Relaxed point defects in LaMg4Al2 (P42/mnm)

Each is one defect in a periodic cell, named by the atoms that it adds and removes. Nearby atoms may have rearranged, and its site needn't be the most stable one. Unless it was free, the lattice is the bulk crystal's, which may come from another functional.

One La vacancy (Al16La7Mg32), relaxed in r2SCAN:
55
Lattice="-8.5222 -8.5222 0 0 8.5222 9.1498 -17.0444 17.0444 18.2996" pbc="T T T"
Mg -7.201 -3.422 2.287
Mg -5.1 -1.321 2.287
Mg -9.337 -2.912 4.578
Al -6.748 -1.774 4.579
Mg -5.61 0.814 4.578
Mg -13.587 -1.357 6.882
La -8.522 0 6.878
Al -6.077 2.445 6.882
Mg -7.166 5.064 6.882
Al -2.445 6.077 6.882
Mg -14.132 0.814 9.147
Al -10.392 1.87 9.11
La -4.261 4.261 9.13
Mg -9.337 5.61 9.147
Al -6.748 6.748 9.146
Mg -7.717 2.919 9.17
La -12.783 4.261 9.154
Mg -2.919 7.717 9.17
Al -14.593 2.452 11.437
Mg -9.876 3.44 11.437
Mg -15.691 5.082 11.437
Al -10.974 6.07 11.437
Mg -13.604 7.169 11.437
La -8.522 8.522 11.437
Mg -3.44 9.876 11.437
La -12.783 4.261 13.72
Mg -17.85 5.604 13.705
Mg -11.435 7.708 13.728
Mg -14.126 9.327 13.705
Al -10.296 10.296 13.729
Mg -7.708 11.435 13.728
La -12.783 12.783 13.745
Al -15.175 6.653 13.764
Mg -22.109 7.166 15.992
La -17.044 8.522 15.996
Mg -11.98 9.879 15.992
Al -14.6 10.967 15.993
Mg -9.879 11.98 15.992
Mg -15.688 13.587 15.992
Al -10.967 14.6 15.993
Mg -22.648 9.327 18.319
Al -18.818 10.296 18.295
Mg -16.23 11.435 18.296
Mg -17.85 14.126 18.319
Al -15.175 15.175 18.26
Mg -11.435 16.23 18.296
Al -22.962 11.127 20.587
Mg -18.366 11.944 20.587
Al -19.649 14.44 20.587
Mg -11.944 18.366 20.587
Mg -19.963 16.239 22.855
Al -18.914 18.914 22.914
Mg -16.239 19.963 22.855
Mg -20.502 18.401 25.182
Mg -18.401 20.502 25.182

One Mg vacancy (Al16La8Mg31), relaxed in r2SCAN:
55
Lattice="-8.5222 -8.5222 0 0 8.5222 9.1498 -17.0444 17.0444 18.2996" pbc="T T T"
Mg -7.167 -3.417 2.252
Mg -5.082 -1.343 2.306
Mg -9.328 -2.914 4.57
Al -6.72 -1.797 4.59
Mg -5.639 0.807 4.602
Mg -13.605 -1.343 6.844
La -8.46 -0.034 6.814
Al -6.156 2.504 6.918
Mg -7.167 5.105 6.898
Al -2.47 6.122 6.869
Mg -14.159 0.844 9.15
Al -7.68 2.873 9.15
La -4.32 4.272 9.15
Mg -9.258 5.587 9.15
Al -6.703 6.805 9.15
Mg -2.969 7.768 9.15
Mg -9.749 3.37 11.322
Al -14.564 2.475 11.442
Mg -15.682 5.066 11.434
Al -10.955 5.967 11.408
Mg -13.559 7.12 11.425
La -8.516 8.518 11.43
Mg -3.456 9.847 11.439
La -12.774 4.245 13.704
Mg -17.85 5.608 13.729
Al -15.242 6.725 13.71
Mg -11.427 7.701 13.68
Mg -14.161 9.329 13.698
Al -10.298 10.31 13.746
Mg -7.712 11.448 13.709
La -12.774 12.767 13.746
Mg -22.082 7.12 16.024
La -17.038 8.518 16.019
Mg -11.978 9.847 16.011
Al -14.564 10.997 16.007
Mg -15.682 13.588 16.016
Al -10.955 14.49 16.042
Mg -9.749 11.892 16.128
Mg -22.72 9.326 18.3
Al -18.863 10.321 18.3
Mg -16.256 11.444 18.3
La -12.821 12.793 18.3
Mg -17.874 14.194 18.3
Al -15.231 15.228 18.3
Mg -11.409 16.213 18.3
Al -23.201 11.026 20.531
Mg -18.425 11.997 20.584
Al -19.514 14.645 20.58
La -16.982 17.011 20.636
Mg -12.017 18.426 20.583
Mg -19.949 16.223 22.919
Al -18.821 18.832 22.853
Mg -16.234 19.97 22.89
Mg -20.539 18.426 25.167
Mg -18.425 20.519 25.165

One Al vacancy (Al15La8Mg32), relaxed in r2SCAN:
55
Lattice="-8.5222 -8.5222 0 0 8.5222 9.1498 -17.0444 17.0444 18.2996" pbc="T T T"
Mg -7.212 -3.435 2.293
Mg -5.087 -1.31 2.293
Mg -9.346 -2.913 4.599
Al -6.753 -1.77 4.576
Mg -5.609 0.824 4.599
Mg -13.609 -1.31 6.857
La -8.535 0.013 6.869
Al -6.067 2.503 6.873
Mg -7.212 5.087 6.857
Al -2.503 6.067 6.873
Mg -14.154 0.724 9.15
Al -10.322 1.8 9.15
Mg -7.73 2.891 9.15
La -12.774 4.252 9.15
La -4.279 4.279 9.15
Mg -9.246 5.632 9.15
Mg -2.891 7.73 9.15
Al -14.582 2.413 11.423
Mg -9.881 3.448 11.437
Mg -15.682 5.055 11.432
Al -10.935 6.059 11.423
Mg -13.577 7.159 11.432
Mg -3.448 9.881 11.437
La -8.592 8.592 11.547
La -12.811 4.289 13.748
Mg -17.868 5.609 13.701
Al -15.275 6.753 13.724
Mg -11.424 7.724 13.722
Mg -14.131 9.346 13.701
Al -10.337 10.337 13.72
Mg -7.724 11.424 13.722
La -17.114 8.592 15.902
Mg -22.099 7.159 16.018
Mg -11.97 9.881 16.012
Al -14.582 10.935 16.027
Mg -9.881 11.97 16.012
Mg -15.682 13.577 16.018
Al -10.935 14.582 16.027
Mg -22.66 9.337 18.3
Al -18.849 10.327 18.3
Mg -16.234 11.387 18.3
Mg -17.859 14.138 18.3
Al -15.249 15.249 18.3
Mg -11.387 16.234 18.3
Al -23.111 11.025 20.576
Mg -18.43 11.993 20.577
Al -19.547 14.589 20.576
La -17.057 17.057 20.581
Mg -11.993 18.43 20.577
La -21.333 12.811 22.851
Mg -19.946 16.246 22.877
Al -18.86 18.86 22.879
Mg -16.246 19.946 22.877
Mg -20.515 18.43 25.172
Mg -18.43 20.515 25.172
